Relaxed structures: Fm-3m CaO(100) on Aea2 Si2CN4(100)

3 cells of CaO(100) on 1 of Si2CN4(100), with [001] along [001]; the film is strained by +0.9% and −3.1% in the plane and +0.8% along its normal. The learned potential PET-MAD placed the film on the substrate, for up to three pairs of terminations. DFT then relaxed up to 6 Å on each side of the interface, with the rest of the substrate held and the rest of the film rigid, and the same atoms of each slab alone.

The interface (7 C, 24 Ca, 28 N, 24 O and 14 Si atoms), relaxed in r2SCAN+rVV10:
97
Lattice="4.8351 0 0 2.4176 6.9684 0 0 0 50.4" pbc="T T F"
N 4.102 2.68 6.873
N 1.886 0.836 7.298
C 4.548 6.603 7.329
Si 2.612 2.332 7.366
N 4.683 5.425 7.359
Si 4.814 3.79 7.889
N 1.663 3.497 8.165
N 4.098 3.741 9.504
Si 2.419 4.102 9.623
N 2.147 5.763 9.807
C 7.036 6.93 10.106
N 4.607 1.131 10.392
Si 4.84 2.788 10.732
N 1.672 3.189 10.891
N 4.098 3.167 12.242
Si 2.423 2.816 12.397
N 2.144 1.196 12.781
C 2.175 0 12.922
N 4.561 5.772 13.064
Si 4.841 4.153 13.448
N 1.681 3.801 13.602
N 4.098 3.801 14.966
Si 2.423 4.153 15.12
N 2.144 5.772 15.505
C 4.593 0 15.646
N 4.561 1.196 15.787
Si 4.841 2.816 16.172
N 1.681 3.167 16.326
N 4.098 3.167 17.689
Si 2.423 2.816 17.843
N 2.144 1.196 18.228
C 2.175 0 18.369
N 4.561 5.772 18.51
Si 4.841 4.153 18.895
N 1.681 3.801 19.049
N 4.109 3.757 20.421
Si 2.421 4.061 20.581
N 4.515 1.086 21.058
N 2.107 5.644 21.115
C 6.972 6.851 21.081
Si 4.844 2.677 21.561
N 1.699 2.949 21.667
N 4.101 2.921 23.128
Si 2.416 2.556 23.188
N 2.25 0.821 23.348
C 4.663 6.652 23.725
N 4.606 5.529 24.21
N 1.682 3.393 24.402
Si 4.919 3.821 24.38
O 4.449 3.602 25.999
Ca 4.582 1.21 26.539
Ca 2.188 3.616 26.569
Ca 4.557 6.02 26.632
O 2.166 1.284 26.816
O 2.138 5.95 26.815
O 4.572 1.345 29.041
Ca 2.153 1.294 29.06
O 2.148 3.619 29.082
O 4.564 5.891 29.075
Ca 2.147 5.951 29.066
Ca 4.57 3.615 29.17
O 2.15 1.296 31.488
Ca 4.568 1.296 31.488
Ca 2.15 3.618 31.488
O 4.568 3.618 31.488
O 2.15 5.941 31.488
Ca 4.568 5.941 31.488
Ca 2.15 1.296 33.904
O 4.568 1.296 33.904
O 2.15 3.618 33.904
Ca 4.568 3.618 33.904
Ca 2.15 5.941 33.904
O 4.568 5.941 33.904
O 2.15 1.296 36.321
Ca 4.568 1.296 36.321
Ca 2.15 3.618 36.321
O 4.568 3.618 36.321
O 2.15 5.941 36.321
Ca 4.568 5.941 36.321
Ca 2.15 1.296 38.737
O 4.568 1.296 38.737
O 2.15 3.618 38.737
Ca 4.568 3.618 38.737
Ca 2.15 5.941 38.737
O 4.568 5.941 38.737
O 2.149 1.295 41.129
Ca 4.57 1.294 41.141
Ca 2.153 3.617 41.141
O 4.567 3.618 41.129
O 2.149 5.941 41.129
Ca 4.57 5.94 41.141
Ca 2.152 1.293 43.525
O 4.568 1.293 43.49
O 2.15 3.616 43.49
Ca 4.569 3.616 43.525
Ca 2.152 5.938 43.525
O 4.568 5.938 43.49

The strained slab of Fm-3m CaO(100) alone (24 Ca and 24 O atoms), relaxed in r2SCAN+rVV10:
48
Lattice="4.8351 0 0 2.4176 6.9684 0 0 0 30.24" pbc="T T F"
O 2.15 1.291 6.741
Ca 4.568 1.291 6.718
Ca 2.15 3.614 6.718
O 4.567 3.614 6.741
O 2.15 5.937 6.741
Ca 4.568 5.937 6.718
Ca 2.15 1.292 9.095
O 4.567 1.292 9.085
O 2.15 3.614 9.085
Ca 4.567 3.614 9.095
Ca 2.15 5.937 9.095
O 4.567 5.937 9.085
O 2.15 1.292 11.496
Ca 4.567 1.292 11.496
Ca 2.15 3.615 11.496
O 4.567 3.615 11.496
O 2.15 5.938 11.496
Ca 4.567 5.938 11.496
Ca 2.15 1.292 13.912
O 4.567 1.292 13.912
O 2.15 3.615 13.912
Ca 4.567 3.615 13.912
Ca 2.15 5.938 13.912
O 4.567 5.938 13.912
O 2.15 1.292 16.329
Ca 4.567 1.292 16.329
Ca 2.15 3.615 16.329
O 4.567 3.615 16.329
O 2.15 5.938 16.329
Ca 4.567 5.938 16.329
Ca 2.15 1.292 18.745
O 4.567 1.292 18.745
O 2.15 3.615 18.745
Ca 4.567 3.615 18.745
Ca 2.15 5.938 18.745
O 4.567 5.938 18.745
O 2.149 1.292 21.137
Ca 4.57 1.291 21.149
Ca 2.152 3.614 21.149
O 4.566 3.615 21.137
O 2.149 5.937 21.137
Ca 4.57 5.936 21.149
Ca 2.151 1.289 23.533
O 4.567 1.289 23.497
O 2.149 3.612 23.497
Ca 4.569 3.612 23.533
Ca 2.151 5.935 23.533
O 4.567 5.935 23.497
